Relaxed structures from a DFT study of these cases:
- MoCl5 adsorbed on a full inhibitor layer of butylphosphonic acid (bound by BuPO3H2 + OH* → PC4H10O3* + H2O; 5.4 per nm²) on amorphous Al2O3 with 7.2 OH per nm²
- the reaction [C4H9O3P]H* + MoCl5 → [C4H9O3P]MoCl4* + HCl at a full inhibitor layer of butylphosphonic acid (bound by BuPO3H2 + OH* → PC4H10O3* + H2O; 5.4 per nm²) on amorphous Al2O3 with 7.2 OH per nm²
- the reaction O-H* + MoCl5 → O-MoCl4* + HCl at a full inhibitor layer of butylphosphonic acid (bound by BuPO3H2 + OH* → PC4H10O3* + H2O; 5.4 per nm²) on amorphous Al2O3 with 7.2 OH per nm²
- the reaction MoCl5 → MoCl4* + Cl* at a full inhibitor layer of butylphosphonic acid (bound by BuPO3H2 + OH* → PC4H10O3* + H2O; 5.4 per nm²) on amorphous Al2O3 with 7.2 OH per nm²
- MoCl5 adsorbed on a full inhibitor layer of butylphosphonic acid (bound by BuPO3H2 + OH* → PC4H10O3* + H2O; 5.4 per nm²), less one molecule per cell, on amorphous Al2O3 with 7.2 OH per nm²
- the reaction [C4H9O3P]H* + MoCl5 → [C4H9O3P]MoCl4* + HCl at a full inhibitor layer of butylphosphonic acid (bound by BuPO3H2 + OH* → PC4H10O3* + H2O; 5.4 per nm²), less one molecule per cell, on amorphous Al2O3 with 7.2 OH per nm²
- the reaction MoCl5 → MoCl4* + Cl* at a full inhibitor layer of butylphosphonic acid (bound by BuPO3H2 + OH* → PC4H10O3* + H2O; 5.4 per nm²), less one molecule per cell, on amorphous Al2O3 with 7.2 OH per nm²
- the reaction O-H* + MoCl5 → O-MoCl4* + HCl at a full inhibitor layer of butylphosphonic acid (bound by BuPO3H2 + OH* → PC4H10O3* + H2O; 5.4 per nm²), less one molecule per cell, on amorphous Al2O3 with 7.2 OH per nm²

They can include metastable forms and reference structures, such as a clean host or a free molecule. Learned potentials proposed many of the starting structures, and made any amorphous part.

A slab (Al36C20H59O71P5), relaxed in r2SCAN+rVV10 with the first 52 atoms held:
191
Lattice="10.3634 0 0 -0.0736 10.699 0 0 0 32.5" pbc="T T F"
H 0.559 4.656 6
H 9.607 0.713 6.199
H 5.632 10.403 6.731
O 0.467 5.129 6.829
O 9.748 10.666 6.761
H 9.216 6.821 7.071
O 5.081 10.394 7.52
H 5.85 3.325 7.611
H 1.074 0.032 7.696
O 8.667 6.339 7.703
O 9.895 2.857 7.856
O 7.309 9.059 7.923
O 7.394 1.112 8.008
O 5.21 2.731 8.013
O 2.407 3.369 8.13
Al 9.449 4.684 8.081
Al 1.776 5.05 8.104
O 2.843 6.349 8.106
Al 8.641 10.293 8.097
O 1.708 0.529 8.281
Al 1.059 2.227 8.485
Al 5.694 1.061 8.626
O 7.882 4.029 8.639
O 9.609 8.793 8.656
Al 8.473 2.212 8.85
Al 5.698 9.097 8.78
Al 8.071 7.672 8.858
O 3.776 9.044 9.201
Al 3.864 3.176 9.336
O 0.419 4.942 9.326
O 9.387 0.712 9.424
Al 3.141 7.388 9.432
O 4.031 1.361 9.509
O 6.329 7.542 9.528
Al 2.936 10.63 9.5
O 5.972 10.427 9.972
Al 6.879 4.149 10.114
O 0.801 2.328 10.245
O 5.134 4.168 10.174
Al 10.305 8.272 10.16
O 1.593 7.613 10.329
O 9.011 7.104 10.36
O 7.605 2.534 10.503
O 2.728 4.054 10.619
Al 0.226 0.58 10.739
O 4.096 6.629 10.674
Al 0.954 4.024 10.781
O 1.936 10.629 10.955
O 7.274 5.504 11.122
Al 5.875 6.843 11.183
O 9.971 9.604 11.252
Al 4.009 4.947 11.604
Al 8.897 5.913 11.698
Al 5.82 10.242 11.696
O 10.047 4.498 11.929
Al 8.186 1.962 12.089
Al 2.019 7.277 12.089
O 6.232 8.511 12.183
O 9.842 1.361 12.272
O 4.358 0.195 12.367
O 7.124 0.547 12.529
O 2.484 5.61 12.546
O 5.27 5.897 12.631
O 4.538 3.455 12.653
O 0.323 7.482 12.667
Al 2.492 10.368 12.659
Al 10.062 9.167 12.901
Al 4.053 1.831 13.145
O 2.783 8.563 13.073
O 7.648 3.213 13.265
O 2.372 1.47 13.353
O 8.687 5.935 13.466
O 0.864 10.274 13.454
Al 5.976 3.532 13.776
Al 9.63 4.385 13.82
Al 7.006 8.568 13.809
Al 0.582 1.313 13.878
O 8.736 8.621 13.876
Al 6.807 0.802 14.276
O 5.423 1.876 14.318
Al 2.266 5.273 14.273
Al 5.076 6.143 14.326
Al 9.905 7.007 14.338
O 10.098 2.797 14.472
O 0.585 5.483 14.485
O 3.413 6.579 14.742
O 6.198 9.879 14.727
O 6.316 7.291 14.794
O 5.653 4.683 15.04
Al 2.669 8.208 14.995
O 2.815 3.815 15.086
O 0.892 8.116 15.146
O 8.195 1.075 15.195
O 3.456 9.856 15.307
O 0.734 0.647 15.648
H 6.737 6.973 15.635
H 2.835 10.564 15.58
Al 8.753 2.621 15.855
O 9.011 4.462 15.859
O 9.2 6.956 16.016
H 0.572 8.247 16.048
Al 5.1 9.887 16.107
H 8.522 10.516 16.205
O 3.049 1.662 16.387
P 3.107 3.214 16.475
O 7.087 3.063 16.566
H 4.003 1.301 16.685
H 6.561 2.269 16.746
P 8.667 5.716 16.705
O 7.16 5.873 16.842
O 2.875 7.849 16.906
O 9.15 10.161 16.907
P 10.338 0.578 16.953
O 5.23 0.657 16.988
O 4.472 3.473 17.028
Al 5.883 4.563 16.952
O 5.289 8.452 17.046
O 4.634 6.026 17.226
O 9.694 1.943 17.276
H 0.914 3.491 17.368
P 4.213 7.438 17.547
C 1.913 3.826 17.649
H 1.948 4.919 17.563
H 5.451 0.962 17.915
H 1.269 9.675 17.948
H 1.969 0.587 18.196
C 0.982 10.692 18.247
H 0.05 5.864 18.29
C 9.346 5.638 18.354
H 9.242 4.619 18.736
O 6.214 4.308 18.781
H 8.539 7.612 18.761
H 2.492 2.301 19.068
C 2.31 3.381 19.058
O 5.689 1.784 19.255
H 3.271 3.834 19.305
C 8.611 6.637 19.259
C 4.198 7.716 19.316
H 7.587 6.277 19.389
H 3.99 8.783 19.456
H 5.24 7.562 19.622
P 6.125 3.131 19.734
H 9.837 10.113 19.687
C 0.409 10.682 19.662
H 8.437 2.659 19.877
H 0.33 3.271 19.908
H 2.232 7.023 19.869
H 0.234 1.006 19.966
H 3.499 5.813 20.05
C 1.303 3.712 20.15
H 1.148 4.794 20.197
C 3.272 6.875 20.184
H 1.63 9.051 20.307
H 10.232 7.328 20.495
C 7.692 2.998 20.606
C 9.272 6.815 20.62
C 1.414 10.072 20.635
H 2.363 10.617 20.557
O 5.103 3.631 20.889
H 7.981 4.002 20.936
H 9.508 5.834 21.049
H 4.593 2.878 21.206
H 8.135 8.579 21.18
H 7.425 1.025 21.428
H 1.954 2.124 21.473
C 1.786 3.205 21.502
C 8.381 7.592 21.581
H 7.439 7.061 21.744
C 3.435 7.255 21.656
H 3.454 8.348 21.737
C 7.613 2.04 21.794
H 2.728 3.684 21.773
H 9.726 1.78 22.028
H 4.418 6.91 21.995
C 0.942 10.056 22.08
H -0.017 9.542 22.173
H 1.071 3.41 22.299
H 1.364 7.065 22.267
H 6.757 2.311 22.422
H 0.884 0.368 22.468
H 2.322 5.612 22.535
C 8.871 2.059 22.65
C 2.35 6.7 22.565
H 8.858 7.731 22.553
H 1.657 9.545 22.727
H 9.061 3.087 22.984
H 8.593 0.104 23.544
H 2.512 6.998 23.603
C 8.778 1.136 23.855
H 9.697 1.145 24.444
H 7.957 1.436 24.511

A slab (Al36C20Cl4H58MoO71P5, net moment 1 μB), relaxed in r2SCAN+rVV10 with the first 52 atoms held:
195
Lattice="10.3634 0 0 -0.0736 10.699 0 0 0 32.5" pbc="T T F"
H 0.559 4.656 6
H 9.607 0.713 6.199
H 5.632 10.403 6.731
O 0.467 5.129 6.829
O 9.748 10.666 6.761
H 9.216 6.821 7.071
O 5.081 10.394 7.52
H 5.85 3.325 7.611
H 1.074 0.032 7.696
O 8.667 6.339 7.703
O 9.895 2.857 7.856
O 7.309 9.059 7.923
O 7.394 1.112 8.008
O 5.21 2.731 8.013
O 2.407 3.369 8.13
Al 9.449 4.684 8.081
Al 1.776 5.05 8.104
O 2.843 6.349 8.106
Al 8.641 10.293 8.097
O 1.708 0.529 8.281
Al 1.059 2.227 8.485
Al 5.694 1.061 8.626
O 7.882 4.029 8.639
O 9.609 8.793 8.656
Al 8.473 2.212 8.85
Al 5.698 9.097 8.78
Al 8.071 7.672 8.858
O 3.776 9.044 9.201
Al 3.864 3.176 9.336
O 0.419 4.942 9.326
O 9.387 0.712 9.424
Al 3.141 7.388 9.432
O 4.031 1.361 9.509
O 6.329 7.542 9.528
Al 2.936 10.63 9.5
O 5.972 10.427 9.972
Al 6.879 4.149 10.114
O 0.801 2.328 10.245
O 5.134 4.168 10.174
Al 10.305 8.272 10.16
O 1.593 7.613 10.329
O 9.011 7.104 10.36
O 7.605 2.534 10.503
O 2.728 4.054 10.619
Al 0.226 0.58 10.739
O 4.096 6.629 10.674
Al 0.954 4.024 10.781
O 1.936 10.629 10.955
O 7.274 5.504 11.122
Al 5.875 6.843 11.183
O 9.971 9.604 11.252
Al 4.009 4.947 11.604
Al 8.9 5.93 11.708
Al 5.78 10.228 11.69
O 10.057 4.508 11.937
Al 8.151 1.954 12.089
Al 2.013 7.273 12.086
O 6.213 8.517 12.217
O 9.81 1.368 12.265
O 4.346 0.218 12.388
O 7.078 0.535 12.523
O 2.496 5.61 12.556
O 5.293 5.877 12.621
O 0.306 7.455 12.644
O 4.514 3.451 12.66
Al 2.486 10.361 12.679
Al 10.075 9.146 12.896
O 2.764 8.575 13.023
Al 4.009 1.84 13.178
O 2.327 1.503 13.347
O 7.582 3.167 13.278
O 0.84 10.291 13.439
O 8.703 5.934 13.483
Al 0.558 1.315 13.835
Al 5.934 3.547 13.78
Al 9.699 4.427 13.813
Al 7.013 8.6 13.846
O 8.742 8.611 13.866
Al 6.689 0.799 14.232
Al 2.309 5.307 14.298
Al 5.086 6.195 14.294
O 5.363 1.902 14.376
Al 9.924 7.025 14.357
O 10.1 2.814 14.452
O 0.621 5.499 14.508
O 3.449 6.609 14.726
O 6.304 7.329 14.834
O 6.292 9.895 14.852
O 5.614 4.72 15.04
Al 2.726 8.282 15.002
O 8.166 1.141 15.063
O 2.872 3.844 15.111
O 0.907 8.145 15.082
O 3.628 9.722 15.34
H 8.433 0.318 15.674
O 0.721 0.638 15.668
H 6.738 6.958 15.655
Al 8.778 2.694 15.809
O 8.99 4.5 15.805
H 2.132 1.204 16.024
H 0.625 8.288 15.994
O 9.228 6.971 16.053
Al 5.095 9.744 16.214
O 2.995 1.619 16.337
O 7.086 3.076 16.494
P 3.113 3.159 16.474
P 8.652 5.73 16.697
O 8.909 10.263 16.703
H 6.594 2.285 16.755
O 7.136 5.898 16.806
P 10.173 0.497 16.913
Al 5.874 4.549 16.882
O 2.721 7.676 16.859
O 4.502 3.349 17.039
H 0.925 3.745 17.121
H 7.084 0.032 17.207
O 9.67 1.947 17.189
O 5.114 8.329 17.288
O 6.132 0.237 17.363
O 4.522 5.902 17.457
C 1.895 3.771 17.623
P 3.978 7.335 17.649
H 2.147 4.825 17.79
H 0.833 9.432 17.945
H 1.768 0.227 18.224
C 0.702 10.481 18.24
H 0.036 5.486 18.255
C 9.311 5.453 18.326
H 9.023 4.432 18.598
H 1.325 2.048 18.729
O 6.378 4.345 18.715
C 1.883 2.957 18.918
H 4.101 5.077 18.947
H 9.155 7.453 19.124
Cl 3.805 10.513 19.095
H 2.896 2.648 19.175
H 7.702 6.487 19.304
C 8.794 6.448 19.365
H 2.731 6.552 19.441
C 3.391 7.427 19.356
H 2.716 8.282 19.388
Mo 6.007 0.548 19.477
Cl 7.949 1.773 19.54
Cl 7.075 9.273 19.527
H 9.366 10.261 19.53
O 5.18 2.305 19.648
C 0.045 10.579 19.614
P 5.515 3.818 19.822
O 4.146 4.578 19.808
H 0.094 0.927 19.923
H 0.168 3.66 20.006
C 1.256 3.658 20.115
H 1.57 4.706 20.142
H 5.17 6.774 20.42
C 4.341 7.477 20.544
H 0.598 8.693 20.494
H 4.789 8.468 20.606
C 0.691 9.761 20.727
C 9.204 6.071 20.785
H 1.762 9.976 20.788
H 10.295 6.118 20.881
H 8.934 5.024 20.966
H 1.403 1.922 21.402
C 1.64 2.987 21.424
C 6.21 4.035 21.445
H 7.085 3.383 21.506
H 6.572 5.067 21.493
H 2.713 3.074 21.595
H 8.866 8.001 21.702
Cl 5.771 0.268 21.767
H 3.165 6.189 21.801
H 7.47 6.951 21.759
C 8.561 6.964 21.834
C 3.605 7.192 21.849
H 2.765 7.891 21.938
H 9.311 9.998 22.003
C 0.036 10.065 22.071
H 1.121 3.431 22.277
H 0.346 0.381 22.398
H 4.798 2.748 22.454
C 5.237 3.741 22.588
H 4.413 4.46 22.563
H 8.836 6.659 22.846
H 0.371 9.378 22.85
H 5.355 6.636 23.006
C 4.506 7.322 23.068
H 4.911 8.333 23.145
C 5.932 3.798 23.942
H 6.727 3.045 23.964
H 3.97 7.1 23.993
H 6.424 4.771 24.058
H 4.479 2.59 25.001
C 4.961 3.566 25.091
H 4.175 4.325 25.095
H 5.467 3.603 26.056

A slab (Al36C20H59O71P5), relaxed in r2SCAN+rVV10 with the first 52 atoms held:
191
Lattice="10.3634 0 0 -0.0736 10.699 0 0 0 32.5" pbc="T T F"
H 0.559 4.656 6
H 9.607 0.713 6.199
H 5.632 10.403 6.731
O 0.467 5.129 6.829
O 9.748 10.666 6.761
H 9.216 6.821 7.071
O 5.081 10.394 7.52
H 5.85 3.325 7.611
H 1.074 0.032 7.696
O 8.667 6.339 7.703
O 9.895 2.857 7.856
O 7.309 9.059 7.923
O 7.394 1.112 8.008
O 5.21 2.731 8.013
O 2.407 3.369 8.13
Al 9.449 4.684 8.081
Al 1.776 5.05 8.104
O 2.843 6.349 8.106
Al 8.641 10.293 8.097
O 1.708 0.529 8.281
Al 1.059 2.227 8.485
Al 5.694 1.061 8.626
O 7.882 4.029 8.639
O 9.609 8.793 8.656
Al 8.473 2.212 8.85
Al 5.698 9.097 8.78
Al 8.071 7.672 8.858
O 3.776 9.044 9.201
Al 3.864 3.176 9.336
O 0.419 4.942 9.326
O 9.387 0.712 9.424
Al 3.141 7.388 9.432
O 4.031 1.361 9.509
O 6.329 7.542 9.528
Al 2.936 10.63 9.5
O 5.972 10.427 9.972
Al 6.879 4.149 10.114
O 0.801 2.328 10.245
O 5.134 4.168 10.174
Al 10.305 8.272 10.16
O 1.593 7.613 10.329
O 9.011 7.104 10.36
O 7.605 2.534 10.503
O 2.728 4.054 10.619
Al 0.226 0.58 10.739
O 4.096 6.629 10.674
Al 0.954 4.024 10.781
O 1.936 10.629 10.955
O 7.274 5.504 11.122
Al 5.875 6.843 11.183
O 9.971 9.604 11.252
Al 4.009 4.947 11.604
Al 8.897 5.916 11.69
Al 5.82 10.236 11.694
O 10.039 4.496 11.92
Al 8.195 1.957 12.083
Al 2.019 7.268 12.084
O 6.228 8.508 12.184
O 9.847 1.361 12.273
O 4.36 0.192 12.372
O 7.125 0.545 12.524
O 2.466 5.59 12.527
O 4.529 3.445 12.643
O 5.269 5.886 12.657
O 0.32 7.483 12.651
Al 2.489 10.368 12.657
Al 10.063 9.171 12.902
Al 4.059 1.824 13.15
O 2.776 8.57 13.053
O 7.669 3.222 13.252
O 2.38 1.471 13.376
O 8.682 5.944 13.454
O 0.862 10.283 13.457
Al 5.986 3.536 13.722
Al 9.624 4.391 13.8
Al 6.997 8.548 13.815
Al 0.589 1.315 13.89
O 8.726 8.627 13.861
Al 6.805 0.79 14.268
O 5.438 1.883 14.308
Al 2.262 5.258 14.261
Al 9.911 7.007 14.313
Al 5.076 6.114 14.384
O 10.109 2.807 14.463
O 0.585 5.481 14.461
O 3.39 6.58 14.678
O 6.203 9.87 14.744
O 6.282 7.311 14.832
O 5.724 4.634 15.032
Al 2.656 8.198 14.964
O 0.881 8.138 15.105
O 8.172 1.124 15.194
O 2.835 3.849 15.157
O 3.445 9.844 15.31
H 2.801 10.526 15.59
O 0.737 0.643 15.675
H 6.737 6.945 15.653
Al 8.763 2.664 15.827
O 9.011 4.494 15.827
O 9.236 6.979 15.985
H 0.567 8.262 16.009
Al 5.087 9.881 16.115
H 8.51 10.568 16.225
O 2.984 1.723 16.514
P 3.118 3.279 16.563
H 5.782 1.438 16.746
O 7.128 3.085 16.726
P 8.685 5.753 16.683
H 3.898 1.321 16.779
O 7.179 5.936 16.783
O 4.694 6.091 16.905
O 2.826 7.808 16.859
O 9.125 10.232 16.944
P 10.329 0.638 16.978
O 5.231 0.675 16.976
Al 5.912 4.608 16.951
O 4.508 3.492 17.091
O 9.692 2.02 17.24
O 5.166 8.551 17.23
H 0.946 3.642 17.459
P 4.159 7.385 17.496
H 7.188 2.67 17.594
H 2.017 5.043 17.604
C 1.957 3.954 17.732
H 1.906 0.634 18.34
H 0.061 5.784 18.27
C 9.336 5.751 18.34
H 8.721 7.832 18.312
H 1.008 9.776 18.34
C 0.925 0.16 18.402
O 6.239 4.57 18.77
H 9.048 4.845 18.874
H 5.658 1.797 19.028
C 8.8 7.021 19.043
H 7.413 1.978 19.199
C 2.323 3.557 19.168
C 4.042 7.076 19.249
H 2.289 2.467 19.268
H 3.54 6.105 19.329
H 3.356 3.841 19.383
H 7.785 6.814 19.394
H 5.073 6.864 19.553
H 9.563 0.085 19.694
C 0.196 0.541 19.694
H 0.033 1.623 19.713
C 6.452 2.08 19.726
H 5.704 10.148 19.718
H 0.356 7.541 19.845
H 7.434 10.279 19.787
H 2.367 8.279 19.873
P 6.218 3.831 20.105
H 0.38 3.877 20.057
H 1.438 5.271 20.107
C 1.42 4.18 20.224
C 9.679 7.508 20.193
C 3.391 8.074 20.196
H 3.921 9.032 20.174
H 9.402 8.544 20.416
C 6.531 10.367 20.402
O 7.631 4.232 20.796
C 0.946 0.109 20.941
C 6.466 1.105 20.899
H 1.075 9.737 20.878
H 1.925 0.601 20.969
O 5.097 4.099 21.031
H 6.64 8.323 21.13
H 9.775 5.632 21.289
H 5.543 1.216 21.478
C 9.586 6.689 21.472
C 6.569 9.34 21.523
H 7.293 1.347 21.577
C 1.861 3.814 21.634
H 2.847 6.558 21.618
C 3.398 7.504 21.616
H 7.477 4.459 21.719
H 1.808 2.734 21.788
H 2.896 4.113 21.803
H 8.587 6.78 21.905
H 4.427 7.238 21.874
H 5.671 9.397 22.142
C 0.163 0.409 22.21
H 10.305 7.039 22.218
H 7.428 9.501 22.181
H 9.514 10.547 22.223
H 10.276 1.47 22.277
H 1.223 4.287 22.385
H 1.752 8.584 22.54
H 3.297 9.421 22.64
C 2.824 8.435 22.674
H 0.726 0.14 23.105
H 2.975 8.025 23.674

A slab (Al36C20Cl4H58MoO71P5, net moment 1 μB), relaxed in r2SCAN+rVV10 with the first 52 atoms held:
195
Lattice="10.3634 0 0 -0.0736 10.699 0 0 0 32.5" pbc="T T F"
H 0.559 4.656 6
H 9.607 0.713 6.199
H 5.632 10.403 6.731
O 0.467 5.129 6.829
O 9.748 10.666 6.761
H 9.216 6.821 7.071
O 5.081 10.394 7.52
H 5.85 3.325 7.611
H 1.074 0.032 7.696
O 8.667 6.339 7.703
O 9.895 2.857 7.856
O 7.309 9.059 7.923
O 7.394 1.112 8.008
O 5.21 2.731 8.013
O 2.407 3.369 8.13
Al 9.449 4.684 8.081
Al 1.776 5.05 8.104
O 2.843 6.349 8.106
Al 8.641 10.293 8.097
O 1.708 0.529 8.281
Al 1.059 2.227 8.485
Al 5.694 1.061 8.626
O 7.882 4.029 8.639
O 9.609 8.793 8.656
Al 8.473 2.212 8.85
Al 5.698 9.097 8.78
Al 8.071 7.672 8.858
O 3.776 9.044 9.201
Al 3.864 3.176 9.336
O 0.419 4.942 9.326
O 9.387 0.712 9.424
Al 3.141 7.388 9.432
O 4.031 1.361 9.509
O 6.329 7.542 9.528
Al 2.936 10.63 9.5
O 5.972 10.427 9.972
Al 6.879 4.149 10.114
O 0.801 2.328 10.245
O 5.134 4.168 10.174
Al 10.305 8.272 10.16
O 1.593 7.613 10.329
O 9.011 7.104 10.36
O 7.605 2.534 10.503
O 2.728 4.054 10.619
Al 0.226 0.58 10.739
O 4.096 6.629 10.674
Al 0.954 4.024 10.781
O 1.936 10.629 10.955
O 7.274 5.504 11.122
Al 5.875 6.843 11.183
O 9.971 9.604 11.252
Al 4.009 4.947 11.604
Al 8.9 5.907 11.679
Al 5.82 10.242 11.697
O 10.035 4.488 11.917
Al 8.196 1.959 12.083
Al 2.021 7.275 12.082
O 6.219 8.509 12.186
O 9.846 1.357 12.275
O 4.361 0.201 12.372
O 7.124 0.551 12.535
O 2.457 5.595 12.518
O 4.536 3.455 12.638
O 5.268 5.888 12.672
O 0.325 7.488 12.653
Al 2.491 10.375 12.657
Al 10.066 9.175 12.901
Al 4.054 1.837 13.148
O 2.779 8.573 13.056
O 7.678 3.238 13.235
O 2.375 1.478 13.363
O 8.674 5.949 13.43
O 0.866 10.283 13.457
Al 5.997 3.547 13.716
Al 9.581 4.373 13.806
Al 6.996 8.549 13.812
O 8.721 8.64 13.847
Al 0.588 1.319 13.895
Al 2.243 5.26 14.247
Al 6.786 0.797 14.277
O 5.433 1.9 14.303
Al 9.898 7.001 14.296
Al 5.08 6.094 14.41
O 10.089 2.795 14.48
O 0.563 5.468 14.468
O 3.386 6.569 14.678
O 6.201 9.869 14.741
O 6.287 7.306 14.841
Al 2.653 8.197 14.96
O 2.857 3.835 15.09
O 5.785 4.63 15.056
O 0.872 8.113 15.113
O 8.104 1.165 15.254
O 3.448 9.845 15.315
H 2.808 10.536 15.588
O 0.736 0.626 15.668
H 6.721 7.026 15.685
O 8.927 4.5 15.766
Al 8.744 2.671 15.888
O 9.123 6.989 15.921
H 0.557 8.269 16.011
Al 5.091 9.885 16.116
H 8.484 10.608 16.269
O 3.022 1.695 16.433
P 3.136 3.248 16.491
H 3.957 1.318 16.716
P 8.67 5.751 16.667
O 2.835 7.812 16.849
H 5.889 1.389 16.94
O 7.185 5.9 16.95
O 4.685 6.074 16.905
P 10.344 0.636 16.981
O 5.232 0.675 16.983
O 7.182 3.098 16.954
O 4.52 3.463 17.028
Al 5.909 4.586 16.995
O 9.119 10.252 16.958
O 9.741 2.03 17.243
O 5.192 8.53 17.195
H 0.968 3.585 17.411
H 2.02 5.009 17.499
P 4.168 7.385 17.481
C 1.976 3.924 17.655
H 7.521 2.95 17.862
H 0.228 5.744 18.016
C 9.522 5.746 18.224
H 9.2 7.886 18.248
H 1.927 0.645 18.314
H 1.077 9.765 18.29
C 0.96 0.142 18.382
H 9.269 4.853 18.802
O 5.914 4.589 18.924
C 9.132 7.049 18.95
C 2.382 3.575 19.09
H 2.459 2.487 19.198
H 8.08 6.976 19.243
C 4.047 7.144 19.239
H 4.948 1.977 19.337
H 3.388 3.966 19.264
H 5.84 10.514 19.282
H 3.404 6.265 19.37
H 7.462 0.606 19.475
H 5.048 6.805 19.53
C 0.249 0.476 19.699
H 10.329 1.532 19.705
O 7.901 3.192 19.709
H 9.6 10.615 19.757
P 6.504 3.634 19.938
H 0.683 7.206 19.923
H 2.559 8.561 19.889
C 6.659 0.106 20.028
H 0.444 3.674 20.04
H 1.317 5.19 20.012
H 7.508 8.85 20.006
H 4.206 9.161 20.005
C 3.58 8.273 20.146
C 1.441 4.113 20.157
C 9.988 7.343 20.178
C 5.374 2.284 20.299
H 9.875 8.4 20.435
C 7.116 9.565 20.729
H 2.074 0.682 20.815
C 1.113 0.159 20.909
H 4.55 2.703 20.884
H 1.281 9.793 20.903
C 6.031 1.091 21.003
H 9.597 5.431 21.147
H 6.326 9.069 21.3
O 6.445 4.491 21.386
C 9.6 6.497 21.379
H 7.918 9.809 21.43
H 5.266 0.577 21.595
C 1.976 3.862 21.558
C 3.666 7.791 21.593
H 6.789 1.427 21.718
H 2.136 2.796 21.741
H 2.932 4.369 21.705
H 8.592 6.765 21.701
H 3.063 6.88 21.694
H 4.697 7.474 21.781
C 0.441 0.528 22.22
H 0.135 1.575 22.221
H 10.267 6.653 22.229
H 1.289 4.226 22.323
H 9.832 10.627 22.384
H 3.739 9.757 22.52
H 2.17 8.963 22.649
C 3.246 8.791 22.659
H 1.105 0.371 23.072
Cl 8.692 3.392 23.124
Mo 6.605 4.379 23.183
Cl 4.552 5.31 23.727
H 3.511 8.422 23.65
Cl 5.876 2.53 24.267
Cl 7.542 6.126 24.273
